Relaxed surfaces of Sc3MoN4 (P2/c)

Miller indices refer to the conventional cell with roughly a = 5.5 Å, b = 6.3 Å, c = 5.4 Å, beta = 109.2°. A slab's termination, or an adsorbate's site, needn't be the most stable one. Unless it was free, the lattice is the bulk crystal's, which may come from another functional.

A (10-1) slab with N added as an adsorbate (8 Mo, 33 N and 24 Sc atoms), relaxed in RPBE with the first 32 atoms held:
65
Lattice="8.9549 0 0 -0.0082 8.9549 0 0 0 21.608" pbc="T T F"
N 2.201 3.387 6.142
N 6.675 7.864 6.142
Sc 6.681 1.131 6.249
N 0.04 1.177 6.207
N 4.368 1.183 6.211
Sc 4.484 3.398 6.245
N 6.677 3.426 6.228
Sc 8.872 3.401 6.238
Sc 2.199 5.608 6.249
N 4.513 5.654 6.207
N 8.841 5.66 6.211
Sc 0.003 7.875 6.245
N 2.196 7.903 6.228
Sc 4.391 7.879 6.238
Mo 2.206 1.33 6.482
Mo 6.68 5.808 6.482
Mo 2.216 3.235 8.314
Mo 6.69 7.712 8.314
N 6.678 1.067 8.388
Sc 8.919 1.104 8.442
N 4.43 3.35 8.429
N 8.931 3.354 8.391
N 2.197 5.544 8.388
Sc 4.437 5.582 8.442
N 4.449 7.831 8.391
N 8.904 7.828 8.429
N 2.214 1.08 8.477
Sc 4.446 1.14 8.46
Sc 6.663 3.334 8.451
N 6.688 5.557 8.477
Sc 8.919 5.617 8.46
Sc 2.182 7.812 8.451
N 8.899 1.038 10.601
Sc 2.184 5.535 10.648
N 4.417 5.596 10.625
Mo 8.834 7.82 10.616
Sc 2.154 1.089 10.694
N 4.436 1.135 10.722
Sc 6.715 1.077 10.684
N 2.212 3.315 10.695
N 6.65 3.313 10.736
Sc 8.931 3.274 10.675
Sc 6.669 5.553 10.674
N 8.905 5.571 10.707
N 2.146 7.796 10.702
Sc 4.456 7.833 10.659
N 6.683 7.801 10.68
Mo 4.413 3.422 10.786
Mo 4.42 5.377 12.619
Sc 8.904 5.557 12.842
N 8.896 7.865 12.8
N 2.172 1.062 12.924
Sc 4.431 1.086 12.877
N 6.683 1.056 12.93
Sc 2.154 3.288 12.916
Sc 6.705 3.286 12.922
N 2.268 5.525 12.887
N 6.585 5.532 12.895
N 4.423 7.729 12.852
Sc 2.2 7.799 12.865
Sc 6.638 7.805 12.887
N 4.429 3.323 12.95
N 8.91 3.291 12.951
Mo 8.91 1.044 13.354
N 8.912 0.986 15.021

A (10-1) slab (12 Mo, 48 N and 36 Sc atoms), relaxed in r2SCAN+rVV10:
96
Lattice="8.8598 0 0 0.001 8.8598 0 0 0 25.9699" pbc="T T F"
N 2.182 3.38 7.405
N 6.613 7.809 7.405
Sc 6.61 1.138 7.494
N 0.012 1.181 7.482
N 4.359 1.186 7.477
Sc 4.435 3.383 7.486
N 6.612 3.428 7.477
Sc 8.789 3.386 7.476
Sc 2.181 5.568 7.494
N 4.442 5.611 7.482
N 8.789 5.616 7.477
Sc 0.005 7.813 7.486
Sc 4.36 7.816 7.476
N 2.183 7.858 7.477
Mo 2.185 1.306 7.721
Mo 6.615 5.736 7.72
N 6.613 1.088 9.636
Mo 2.21 3.241 9.583
N 8.839 3.337 9.622
N 2.183 5.518 9.636
Mo 6.64 7.671 9.583
N 4.41 7.766 9.622
N 2.186 1.087 9.731
Sc 4.404 1.133 9.681
Sc 8.816 1.12 9.674
N 4.394 3.338 9.657
Sc 6.596 3.327 9.678
Sc 4.386 5.55 9.674
N 6.616 5.517 9.731
Sc 8.834 5.563 9.681
Sc 2.167 7.757 9.678
N 8.825 7.768 9.657
Sc 2.192 1.099 11.887
N 4.396 1.119 11.879
Sc 6.598 1.083 11.874
N 8.815 1.111 11.867
N 2.185 3.315 11.872
N 6.595 3.312 11.903
Sc 8.838 3.299 11.872
Sc 2.168 5.512 11.874
N 4.386 5.541 11.867
Sc 6.622 5.529 11.887
N 8.826 5.548 11.879
N 2.166 7.742 11.903
Sc 4.409 7.729 11.872
N 6.615 7.745 11.872
Mo 4.373 3.396 11.952
Mo 8.803 7.826 11.952
Mo 8.843 0.96 14.017
Mo 4.414 5.39 14.017
N 2.171 1.041 14.098
N 6.621 1.044 14.067
Sc 4.378 1.056 14.098
N 4.401 3.245 14.103
N 8.82 3.237 14.091
Sc 2.165 3.257 14.083
Sc 6.618 3.273 14.096
N 2.192 5.474 14.067
N 6.602 5.471 14.098
Sc 8.808 5.486 14.098
Sc 2.189 7.703 14.096
N 4.391 7.667 14.091
Sc 6.595 7.687 14.083
N 8.831 7.675 14.103
N 2.17 3.269 16.239
N 6.601 7.698 16.239
N 4.377 1.019 16.348
Sc 6.62 1.029 16.292
N 8.822 1.018 16.313
Sc 4.4 3.236 16.296
Sc 8.812 3.222 16.289
N 6.603 3.267 16.334
N 4.392 5.448 16.313
N 8.807 5.449 16.348
Sc 2.19 5.459 16.292
N 2.174 7.697 16.334
Sc 4.383 7.652 16.289
Sc 8.831 7.666 16.296
Mo 2.147 1.115 16.387
Mo 6.577 5.544 16.387
Mo 2.171 3.049 18.249
Mo 6.602 7.479 18.249
N 6.604 0.928 18.493
Sc 4.427 0.97 18.494
Sc 8.781 0.973 18.484
N 4.344 3.174 18.488
Sc 6.606 3.218 18.476
N 8.857 3.17 18.493
N 2.174 5.358 18.493
Sc 4.352 5.403 18.484
Sc 8.857 5.4 18.494
Sc 2.177 7.648 18.476
N 4.428 7.6 18.493
N 8.775 7.604 18.488
N 2.174 0.976 18.564
N 6.605 5.406 18.564

A (121) slab (20 Mo, 80 N and 60 Sc atoms), relaxed in r2SCAN+rVV10:
160
Lattice="8.8598 0 0 -0.1484 17.6645 0 0 0 23.8779" pbc="T T F"
Sc 1.088 1.084 7.537
N 3.303 1.079 7.542
Sc 5.549 1.121 7.527
N 7.762 1.136 7.533
N 1.076 3.34 7.505
N 5.543 3.317 7.517
N 3.235 5.507 7.534
Sc 5.496 5.493 7.538
N 7.706 5.53 7.509
N 1.037 7.703 7.489
Sc 3.251 7.695 7.513
N 5.469 7.728 7.501
Sc 7.696 7.715 7.533
Sc 1.013 9.917 7.537
N 3.229 9.911 7.542
Sc 5.474 9.953 7.527
N 7.688 9.968 7.533
N 5.469 12.149 7.517
N 1.001 12.172 7.505
N 3.161 14.339 7.534
Sc 5.422 14.325 7.538
N 7.632 14.362 7.509
N 0.963 16.535 7.489
Sc 3.177 16.527 7.513
Sc 7.621 16.547 7.533
N 5.394 16.56 7.501
Sc 3.283 3.313 7.559
Sc 3.209 12.145 7.559
Mo 7.845 3.434 7.7
Mo 7.771 12.266 7.7
Mo 0.958 5.475 7.754
Mo 0.884 14.308 7.754
N 1.085 1.086 9.7
N 5.506 1.098 9.694
Sc 7.75 1.069 9.711
N 3.303 3.285 9.698
Sc 5.498 3.287 9.719
N 7.73 3.306 9.729
Sc 3.291 5.502 9.722
N 5.482 5.491 9.729
Mo 1.118 7.73 9.668
N 3.27 7.697 9.68
Sc 5.453 7.716 9.712
N 7.711 7.702 9.687
N 1.011 9.918 9.7
N 5.432 9.93 9.694
Sc 7.676 9.902 9.711
N 3.229 12.117 9.698
Sc 5.423 12.119 9.719
N 7.656 12.138 9.729
Sc 3.217 14.334 9.722
N 5.407 14.323 9.729
N 3.196 16.529 9.68
Sc 5.379 16.548 9.712
N 7.637 16.534 9.687
Mo 1.044 16.563 9.668
Mo 3.25 1.061 9.762
Sc 1.107 3.262 9.761
N 1.055 5.505 9.759
Sc 7.679 5.527 9.763
Mo 3.176 9.894 9.762
Sc 1.033 12.094 9.761
N 0.981 14.337 9.759
Sc 7.604 14.36 9.763
Sc 1.096 1.05 11.943
N 7.736 1.043 11.947
Sc 5.526 1.061 11.936
N 1.105 3.251 11.933
Mo 3.353 3.265 11.877
N 5.514 3.266 11.93
Sc 7.712 3.262 11.949
Sc 1.075 5.496 11.929
N 3.272 5.492 11.948
N 7.682 5.507 11.945
N 1.051 7.715 11.931
Sc 3.26 7.697 11.942
N 5.478 7.706 11.926
Sc 7.69 7.708 11.935
Sc 1.022 9.882 11.943
Sc 5.452 9.893 11.936
N 7.662 9.875 11.947
N 1.03 12.083 11.933
Mo 3.279 12.097 11.877
N 5.44 12.098 11.93
Sc 7.638 12.094 11.949
Sc 1 14.328 11.929
N 3.198 14.324 11.948
N 7.608 14.339 11.945
N 0.977 16.547 11.931
Sc 3.186 16.529 11.942
N 5.404 16.538 11.926
Sc 7.616 16.54 11.935
N 3.309 1.052 11.952
Mo 5.434 5.493 12.001
N 3.234 9.884 11.952
Mo 5.359 14.325 12.001
Sc 1.108 3.23 14.115
N 3.305 3.267 14.149
N 7.731 3.253 14.118
N 1.057 5.452 14.149
Sc 7.68 5.496 14.117
Mo 5.537 7.696 14.116
Sc 1.034 12.063 14.115
N 3.231 12.099 14.149
N 7.657 12.085 14.118
N 0.983 14.284 14.149
Sc 7.605 14.328 14.117
Mo 5.463 16.529 14.116
Sc 3.334 1.042 14.166
Mo 7.668 1.027 14.21
N 1.075 1.056 14.191
N 5.517 1.061 14.198
Sc 5.495 3.256 14.156
Sc 3.289 5.471 14.159
N 5.483 5.473 14.18
Sc 1.037 7.688 14.167
N 3.28 7.66 14.184
N 7.701 7.672 14.178
N 1.001 9.888 14.191
Sc 3.259 9.874 14.166
N 5.443 9.893 14.198
Mo 7.594 9.86 14.21
Sc 5.421 12.088 14.156
Sc 3.215 14.303 14.159
N 5.409 14.305 14.18
Sc 0.962 16.521 14.167
N 3.206 16.492 14.184
N 7.627 16.504 14.178
Mo 7.828 3.282 16.123
Mo 7.754 12.115 16.123
Mo 0.941 5.324 16.178
Mo 0.867 14.156 16.178
Sc 1.091 1.043 16.345
Sc 3.291 3.265 16.339
N 5.552 3.251 16.344
Sc 5.503 5.445 16.319
N 1.025 7.622 16.345
N 5.484 7.679 16.336
Sc 7.699 7.673 16.341
Sc 1.017 9.875 16.345
Sc 3.217 12.097 16.339
N 5.477 12.083 16.344
Sc 5.429 14.277 16.319
N 0.951 16.454 16.345
N 5.41 16.511 16.336
Sc 7.625 16.506 16.341
N 3.318 1.03 16.377
Sc 5.535 1.063 16.365
N 7.749 1.055 16.389
N 1.081 3.228 16.369
N 3.243 5.441 16.36
N 7.711 5.418 16.373
Sc 3.238 7.637 16.351
N 3.244 9.862 16.377
Sc 5.461 9.895 16.365
N 7.675 9.887 16.389
N 1.007 12.06 16.369
N 3.169 14.273 16.36
N 7.637 14.25 16.373
Sc 3.164 16.469 16.351

A (10-1) slab (20 Mo, 80 N and 60 Sc atoms), relaxed in r2SCAN+rVV10 with the first 64 atoms held:
160
Lattice="8.8598 0 0 0.001 8.8598 0 0 0 34.8018" pbc="T T F"
Mo 0.013 1.002 14.089
N 2.178 1.052 14.082
Sc 4.373 1.072 14.089
N 6.621 1.053 14.074
Sc 2.165 3.28 14.089
N 4.393 3.266 14.096
Sc 6.607 3.268 14.089
N 8.822 3.254 14.104
Mo 4.443 5.432 14.089
N 2.191 5.483 14.074
N 6.609 5.482 14.082
Sc 8.803 5.502 14.089
Sc 2.178 7.698 14.089
N 4.393 7.684 14.104
Sc 6.596 7.709 14.089
N 8.823 7.696 14.096
Sc 6.591 1.032 16.297
Mo 2.091 1.102 16.297
N 4.343 1.051 16.312
N 8.785 1.052 16.304
N 2.141 3.267 16.29
Sc 4.369 3.254 16.297
N 6.572 3.28 16.282
Sc 8.787 3.266 16.297
Sc 2.161 5.462 16.297
N 4.356 5.481 16.304
Mo 6.521 5.532 16.297
N 8.773 5.481 16.312
N 2.142 7.71 16.282
Sc 4.358 7.696 16.297
N 6.572 7.697 16.29
Sc 8.799 7.684 16.297
N 2.141 1.014 18.512
Sc 4.355 1.016 18.505
N 6.57 1.002 18.52
Sc 8.773 1.027 18.505
Mo 2.191 3.18 18.505
N 4.356 3.23 18.498
Sc 6.551 3.25 18.505
N 8.799 3.23 18.49
N 2.141 5.432 18.52
N 6.571 5.444 18.512
Sc 8.785 5.446 18.505
Sc 4.344 5.457 18.505
Mo 6.621 7.61 18.505
Sc 2.122 7.679 18.505
N 4.369 7.66 18.49
N 8.787 7.66 18.498
Sc 2.117 1.002 20.713
N 4.319 1.028 20.698
Sc 6.535 1.014 20.713
N 8.749 1.015 20.706
N 2.104 3.229 20.72
N 6.521 3.229 20.728
Sc 8.769 3.21 20.713
Mo 4.269 3.28 20.713
Sc 2.105 5.444 20.713
N 4.319 5.445 20.706
Sc 6.547 5.432 20.713
N 8.75 5.457 20.698
Sc 4.339 7.64 20.713
N 2.092 7.659 20.728
N 6.534 7.659 20.72
Mo 8.699 7.71 20.713
N 2.188 3.369 7.414
N 6.619 7.799 7.414
Sc 6.617 1.127 7.496
N 0.019 1.173 7.486
N 4.367 1.176 7.477
Sc 4.442 3.374 7.487
N 6.619 3.421 7.475
Sc 8.796 3.378 7.478
Sc 2.188 5.557 7.496
N 4.449 5.602 7.486
N 8.797 5.606 7.477
Sc 0.013 7.804 7.487
Sc 4.367 7.808 7.478
N 2.19 7.851 7.475
Mo 2.191 1.293 7.722
Mo 6.621 5.723 7.721
N 6.621 1.083 9.64
Mo 2.222 3.24 9.597
N 8.847 3.329 9.623
N 2.191 5.512 9.64
Mo 6.652 7.669 9.597
N 4.417 7.759 9.623
N 2.191 1.08 9.731
Sc 4.411 1.122 9.681
Sc 8.821 1.115 9.678
N 4.403 3.33 9.651
Sc 6.603 3.319 9.679
Sc 4.392 5.545 9.678
N 6.622 5.51 9.731
Sc 8.841 5.552 9.681
Sc 2.174 7.749 9.679
N 8.834 7.76 9.651
Sc 2.188 1.096 11.886
N 4.398 1.114 11.871
Sc 6.604 1.082 11.879
N 8.816 1.103 11.883
N 2.182 3.313 11.878
N 6.596 3.307 11.897
Sc 8.84 3.292 11.878
Mo 4.366 3.377 11.924
Sc 2.175 5.512 11.879
N 4.387 5.533 11.883
Sc 6.618 5.526 11.886
N 8.829 5.544 11.871
N 2.167 7.737 11.897
Sc 4.411 7.722 11.878
N 6.612 7.743 11.878
Mo 8.796 7.806 11.924
Mo 8.776 0.905 22.878
N 2.1 0.968 22.924
Sc 4.302 0.989 22.924
N 6.546 0.975 22.905
Sc 2.094 3.186 22.916
N 4.326 3.178 22.919
Sc 6.537 3.2 22.923
N 8.744 3.168 22.931
Mo 4.347 5.335 22.878
N 2.116 5.404 22.905
N 6.53 5.398 22.924
Sc 8.732 5.419 22.924
Sc 2.108 7.63 22.923
N 4.314 7.598 22.931
Sc 6.525 7.616 22.916
N 8.756 7.608 22.919
Sc 6.539 0.962 25.123
N 2.091 3.201 25.071
Sc 4.321 3.167 25.124
Sc 8.731 3.159 25.121
Sc 2.109 5.392 25.123
Sc 4.301 7.589 25.121
N 6.521 7.631 25.071
Sc 8.751 7.597 25.124
Mo 2.06 1.042 25.205
N 4.295 0.953 25.179
N 8.739 0.951 25.15
N 6.521 3.199 25.162
N 4.309 5.381 25.15
N 8.726 5.383 25.179
Mo 6.491 5.472 25.205
N 2.092 7.629 25.162
Mo 2.091 2.989 27.08
Mo 6.522 7.419 27.08
Sc 4.346 0.904 27.324
N 6.522 0.86 27.327
Sc 8.699 0.908 27.315
N 4.263 3.109 27.316
N 8.775 3.105 27.324
Sc 6.525 3.155 27.305
N 2.093 5.29 27.327
Sc 4.27 5.338 27.315
Sc 8.776 5.334 27.324
N 4.346 7.535 27.324
N 8.694 7.539 27.316
Sc 2.095 7.585 27.305
N 2.094 0.912 27.388
N 6.524 5.342 27.388

A (111) slab (16 Mo, 64 N and 48 Sc atoms), relaxed in r2SCAN+rVV10:
128
Lattice="8.2999 0 0 -1.1786 14.9068 0 0 0 25.4425" pbc="T T F"
Sc 7.637 0.821 7.499
N 6.547 2.748 7.489
Sc 5.26 4.546 7.525
N 4.019 6.386 7.468
Sc 2.898 8.274 7.499
N 1.808 10.202 7.489
Sc 0.521 12 7.525
N -0.721 13.839 7.468
N 0.914 1.85 8.248
N 6.871 5.575 8.226
N 4.475 9.304 8.248
N 2.131 13.029 8.226
Sc 5.702 7.413 8.25
Sc 0.963 14.866 8.25
Mo 7.996 3.793 8.451
Mo 3.256 11.246 8.451
N 3.87 1.052 8.864
N 1.433 4.77 8.882
N 7.431 8.505 8.864
N 4.993 12.223 8.882
Sc 2.643 2.886 8.951
Sc 6.204 10.339 8.951
Mo 0.182 6.537 9.075
Mo 3.742 13.99 9.075
Sc 5.609 2.112 9.438
N 4.48 4.024 9.444
Sc 3.227 5.886 9.4
Sc 0.87 9.565 9.438
N -0.259 11.478 9.444
Sc 6.787 13.339 9.4
N 6.837 0.316 9.464
N 2.098 7.77 9.464
Sc 0.353 1.393 10.317
N 7.46 3.312 10.267
Sc 6.174 5.139 10.337
N 5.122 7.028 10.27
Sc 3.914 8.846 10.317
N 2.72 10.765 10.267
Sc 1.435 12.593 10.337
N 0.383 14.481 10.27
Mo 3.386 0.749 10.972
N 2.1 2.523 10.968
N -0.27 6.267 11.012
Mo 6.947 8.202 10.972
N 5.66 9.976 10.968
N 3.291 13.721 11.012
Sc 1.002 4.401 11.086
Sc 4.562 11.854 11.086
N 5.124 1.794 11.629
N 2.743 5.527 11.622
N 0.385 9.247 11.629
N 6.304 12.98 11.622
Mo 3.847 3.608 11.694
Sc 1.551 7.375 11.662
Mo 7.408 11.061 11.694
Sc 5.111 14.828 11.662
N 8.054 1.003 12.378
Sc 6.854 2.873 12.365
N 5.673 4.771 12.374
Sc 4.476 6.621 12.357
N 3.315 8.456 12.378
Sc 2.115 10.326 12.365
N 0.934 12.224 12.374
Sc -0.264 14.075 12.357
N 2.73 0.312 13.064
Sc 1.569 2.147 13.086
N 0.372 3.998 13.068
Sc 7.491 5.896 13.078
N 6.291 7.766 13.064
Sc 5.13 9.601 13.086
N 3.933 11.451 13.068
Sc 2.752 13.349 13.078
Mo 2.198 5.161 13.748
Mo 5.758 12.614 13.748
Sc 4.494 1.394 13.78
N 3.302 3.242 13.82
N 0.921 6.975 13.813
Sc -0.245 8.847 13.78
N 6.863 10.695 13.82
N 4.482 14.428 13.813
N 6.315 2.501 14.43
Sc 5.044 4.368 14.356
N 1.576 9.955 14.43
Sc 0.304 11.821 14.356
Mo 7.398 0.566 14.47
N 3.945 6.246 14.475
Mo 2.659 8.02 14.47
N -0.794 13.699 14.475
Sc -0.129 3.629 15.106
Sc 5.692 7.376 15.125
Sc 3.431 11.082 15.106
Sc 0.953 14.829 15.125
N 0.923 1.741 15.173
N 6.886 5.457 15.176
N 4.484 9.194 15.173
N 2.146 12.91 15.176
N 3.947 0.999 15.979
Sc 2.819 2.883 16.042
N 1.565 4.744 15.998
Sc 0.436 6.657 16.005
N 7.508 8.452 15.979
Sc 6.379 10.336 16.042
N 5.126 12.197 15.998
Sc 3.996 14.11 16.005
Mo 5.864 2.232 16.367
Mo 1.124 9.685 16.367
Sc 3.402 5.883 16.491
Sc 6.963 13.336 16.491
N 6.914 0.263 16.579
N 4.613 3.999 16.561
N 2.175 7.717 16.579
N -0.127 11.452 16.561
Mo 6.35 4.976 16.991
Mo 1.61 12.429 16.991
Sc 0.343 1.356 17.192
N 7.474 3.193 17.217
N 5.131 6.918 17.195
Sc 3.904 8.809 17.192
N 2.735 10.647 17.217
N 0.392 14.372 17.195
Sc 3.147 0.494 17.944
Sc 0.785 4.222 17.918
Sc 6.708 7.948 17.944
Sc 4.346 11.675 17.918
N 2.027 2.383 17.975
N 7.798 6.02 17.954
N 5.587 9.836 17.975
N 3.059 13.474 17.954
